Relaxed structures from a DFT study of the reaction H(g) + Cl* → HCl(g) (abstraction by a radical) at a surface Si atom on Cl-covered Si(001)-2×1, with one Ge atom just under the site

They can include metastable forms and reference structures, such as a clean host or a free molecule. Learned potentials proposed many of the starting structures, and made any amorphous part.

A slab (Cl16GeH32Si111), relaxed in r2SCAN+rVV10 with the first 64 atoms held:
160
Lattice="15.3748 0 0 0 15.3748 0 0 0 25" pbc="T T F"
H 1.922 0.789 6
H 5.766 0.789 6
H 9.609 0.789 6
H 13.453 0.789 6
H 1.922 3.055 6
H 5.766 3.055 6
H 9.609 3.055 6
H 13.453 3.055 6
H 1.922 4.633 6
H 5.766 4.633 6
H 9.609 4.633 6
H 13.453 4.633 6
H 1.922 6.899 6
H 5.766 6.899 6
H 9.609 6.899 6
H 13.453 6.899 6
H 1.922 8.476 6
H 5.766 8.476 6
H 9.609 8.476 6
H 13.453 8.476 6
H 1.922 10.742 6
H 5.766 10.742 6
H 9.609 10.742 6
H 13.453 10.742 6
H 1.922 12.32 6
H 5.766 12.32 6
H 9.609 12.32 6
H 13.453 12.32 6
H 1.922 14.586 6
H 5.766 14.586 6
H 9.609 14.586 6
H 13.453 14.586 6
Si 1.922 1.922 6.968
Si 5.766 1.922 6.968
Si 9.609 1.922 6.968
Si 13.453 1.922 6.968
Si 1.922 5.766 6.968
Si 5.766 5.766 6.968
Si 9.609 5.766 6.968
Si 13.453 5.766 6.968
Si 1.922 9.609 6.968
Si 5.766 9.609 6.968
Si 9.609 9.609 6.968
Si 13.453 9.609 6.968
Si 1.922 13.453 6.968
Si 5.766 13.453 6.968
Si 9.609 13.453 6.968
Si 13.453 13.453 6.968
Si 0 1.922 8.327
Si 3.844 1.922 8.327
Si 7.687 1.922 8.327
Si 11.531 1.922 8.327
Si 0 5.766 8.327
Si 3.844 5.766 8.327
Si 7.687 5.766 8.327
Si 11.531 5.766 8.327
Si 0 9.609 8.327
Si 3.844 9.609 8.327
Si 7.687 9.609 8.327
Si 11.531 9.609 8.327
Si 0 13.453 8.327
Si 3.844 13.453 8.327
Si 7.687 13.453 8.327
Si 11.531 13.453 8.327
Si 3.875 0 9.685
Si 7.658 0 9.685
Si 11.562 0 9.684
Si 15.345 0 9.684
Si 3.872 3.843 9.683
Si 7.657 3.844 9.685
Si 11.561 3.843 9.684
Si 15.343 3.844 9.684
Si 3.872 7.688 9.683
Si 7.657 7.687 9.685
Si 11.562 7.688 9.684
Si 15.343 7.688 9.684
Si 3.875 11.531 9.685
Si 7.658 11.531 9.685
Si 11.562 11.531 9.684
Si 15.345 11.531 9.684
Si 1.923 0 10.964
Si 9.61 0.002 10.965
Si 1.92 3.844 10.964
Si 9.61 3.843 10.965
Si 1.92 7.688 10.963
Si 9.61 7.688 10.965
Si 1.922 11.532 10.964
Si 9.61 11.529 10.965
Si 5.767 0.001 11.12
Si 13.454 0 11.118
Si 5.763 3.841 11.116
Si 13.452 3.844 11.12
Si 5.762 7.69 11.117
Si 13.452 7.687 11.12
Si 5.767 11.53 11.12
Si 13.454 11.532 11.118
Si 1.922 1.922 12.286
Si 9.611 1.923 12.291
Si 1.913 5.766 12.285
Si 9.621 5.766 12.283
Si 1.922 9.609 12.286
Si 9.61 9.608 12.29
Si 1.923 13.453 12.287
Si 9.611 13.453 12.285
Si 5.767 1.923 12.519
Si 13.455 1.921 12.515
Si 5.739 5.766 12.502
Si 13.451 5.765 12.519
Si 5.767 9.608 12.519
Si 13.455 9.611 12.515
Si 5.766 13.453 12.516
Si 13.455 13.453 12.515
Si 0.093 1.921 13.768
Si 3.75 1.922 13.767
Si 7.782 1.914 13.773
Si 11.443 1.92 13.768
Si 0.089 5.765 13.771
Si 3.739 5.765 13.764
Ge 7.763 5.766 13.798
Si 11.438 5.766 13.77
Si 0.093 9.609 13.768
Si 3.751 9.61 13.767
Si 7.782 9.616 13.773
Si 11.442 9.612 13.768
Si 0.094 13.453 13.767
Si 3.752 13.453 13.768
Si 7.782 13.453 13.765
Si 11.44 13.453 13.766
Si 0.713 -0.001 14.981
Si 3.132 0 14.982
Si 10.821 -0.002 14.981
Si 0.711 3.843 14.982
Si 3.13 3.843 14.98
Si 8.415 3.811 15.011
Si 10.831 3.839 14.987
Si 0.712 7.688 14.982
Si 3.13 7.688 14.98
Si 8.415 7.719 15.011
Si 10.831 7.692 14.987
Si 0.712 11.531 14.981
Si 3.132 11.531 14.982
Si 8.402 11.538 14.981
Si 10.821 11.533 14.981
Si 8.402 15.368 14.981
Cl 0.009 -0.001 16.916
Cl 3.836 0.003 16.916
Cl 11.524 -0.001 16.916
Cl 0.012 3.841 16.919
Cl 3.842 3.847 16.912
Cl 11.552 3.844 16.915
Cl 0.013 7.689 16.919
Cl 3.842 7.685 16.911
Cl 11.553 7.688 16.915
Cl 0.008 11.531 16.916
Cl 3.834 11.531 16.917
Cl 7.698 11.54 16.915
Cl 11.524 11.533 16.916
Cl 7.698 15.365 16.916
Cl 7.729 3.808 16.95
Cl 7.729 7.722 16.951

A slab (Cl15GeH32Si111, net moment 1 μB), relaxed in r2SCAN+rVV10 with the first 64 atoms held:
159
Lattice="15.3748 0 0 0 15.3748 0 0 0 25" pbc="T T F"
H 1.922 0.789 6
H 5.766 0.789 6
H 9.609 0.789 6
H 13.453 0.789 6
H 1.922 3.055 6
H 5.766 3.055 6
H 9.609 3.055 6
H 13.453 3.055 6
H 1.922 4.633 6
H 5.766 4.633 6
H 9.609 4.633 6
H 13.453 4.633 6
H 1.922 6.899 6
H 5.766 6.899 6
H 9.609 6.899 6
H 13.453 6.899 6
H 1.922 8.476 6
H 5.766 8.476 6
H 9.609 8.476 6
H 13.453 8.476 6
H 1.922 10.742 6
H 5.766 10.742 6
H 9.609 10.742 6
H 13.453 10.742 6
H 1.922 12.32 6
H 5.766 12.32 6
H 9.609 12.32 6
H 13.453 12.32 6
H 1.922 14.586 6
H 5.766 14.586 6
H 9.609 14.586 6
H 13.453 14.586 6
Si 1.922 1.922 6.968
Si 5.766 1.922 6.968
Si 9.609 1.922 6.968
Si 13.453 1.922 6.968
Si 1.922 5.766 6.968
Si 5.766 5.766 6.968
Si 9.609 5.766 6.968
Si 13.453 5.766 6.968
Si 1.922 9.609 6.968
Si 5.766 9.609 6.968
Si 9.609 9.609 6.968
Si 13.453 9.609 6.968
Si 1.922 13.453 6.968
Si 5.766 13.453 6.968
Si 9.609 13.453 6.968
Si 13.453 13.453 6.968
Si 0 1.922 8.327
Si 3.844 1.922 8.327
Si 7.687 1.922 8.327
Si 11.531 1.922 8.327
Si 0 5.766 8.327
Si 3.844 5.766 8.327
Si 7.687 5.766 8.327
Si 11.531 5.766 8.327
Si 0 9.609 8.327
Si 3.844 9.609 8.327
Si 7.687 9.609 8.327
Si 11.531 9.609 8.327
Si 0 13.453 8.327
Si 3.844 13.453 8.327
Si 7.687 13.453 8.327
Si 11.531 13.453 8.327
Si 3.875 0 9.685
Si 7.658 0 9.685
Si 11.561 0 9.685
Si 15.344 0 9.683
Si 3.872 3.842 9.683
Si 7.658 3.844 9.685
Si 11.563 3.842 9.684
Si 15.342 3.843 9.684
Si 3.871 7.688 9.682
Si 7.657 7.687 9.685
Si 11.559 7.688 9.685
Si 15.341 7.688 9.684
Si 3.876 11.531 9.685
Si 7.66 11.531 9.684
Si 11.564 11.531 9.683
Si 15.345 11.531 9.683
Si 1.922 0 10.964
Si 9.609 0.001 10.968
Si 1.919 3.843 10.963
Si 9.611 3.842 10.965
Si 1.918 7.688 10.962
Si 9.608 7.688 10.969
Si 1.922 11.531 10.963
Si 9.613 11.532 10.963
Si 5.767 0.001 11.121
Si 13.454 -0.001 11.118
Si 5.764 3.84 11.116
Si 13.452 3.845 11.121
Si 5.762 7.69 11.114
Si 13.45 7.687 11.122
Si 5.769 11.531 11.12
Si 13.455 11.531 11.118
Si 1.921 1.922 12.286
Si 9.609 1.923 12.292
Si 1.91 5.766 12.284
Si 9.62 5.765 12.284
Si 1.92 9.609 12.286
Si 9.611 9.611 12.289
Si 1.922 13.453 12.286
Si 9.609 13.452 12.287
Si 5.767 1.922 12.52
Si 13.454 1.921 12.514
Si 5.738 5.766 12.499
Si 13.449 5.766 12.523
Si 5.769 9.608 12.516
Si 13.453 9.61 12.518
Si 5.767 13.453 12.517
Si 13.454 13.453 12.515
Si 0.092 1.921 13.768
Si 3.75 1.921 13.766
Si 7.78 1.913 13.777
Si 11.442 1.92 13.768
Si 0.089 5.767 13.773
Si 3.738 5.764 13.758
Ge 7.757 5.765 13.8
Si 11.435 5.766 13.773
Si 0.094 9.608 13.77
Si 3.752 9.611 13.762
Si 7.782 9.611 13.77
Si 11.44 9.612 13.768
Si 0.093 13.453 13.767
Si 3.751 13.453 13.767
Si 7.78 13.45 13.77
Si 11.44 13.453 13.766
Si 0.712 -0.001 14.981
Si 3.131 0 14.981
Si 0.711 3.843 14.982
Si 3.129 3.843 14.978
Si 8.414 3.812 15.011
Si 10.83 3.838 14.987
Si 0.72 7.688 14.987
Si 3.139 7.688 14.972
Si 8.423 7.72 14.991
Si 10.822 7.694 14.987
Si 0.712 11.531 14.98
Si 3.131 11.531 14.979
Si 8.401 11.53 14.978
Si 10.82 11.534 14.98
Si 8.403 15.366 14.983
Si 10.822 15.373 14.981
Cl 0.01 -0.001 16.916
Cl 3.836 0.002 16.915
Cl 11.525 -0.001 16.916
Cl 0.014 3.84 16.919
Cl 3.841 3.848 16.91
Cl 11.551 3.841 16.916
Cl 0.037 7.689 16.929
Cl 3.886 7.685 16.894
Cl 11.595 7.69 16.9
Cl 0.01 11.532 16.916
Cl 3.834 11.53 16.915
Cl 7.7 11.49 16.917
Cl 11.521 11.535 16.916
Cl 7.701 15.362 16.919
Cl 7.731 3.837 16.954
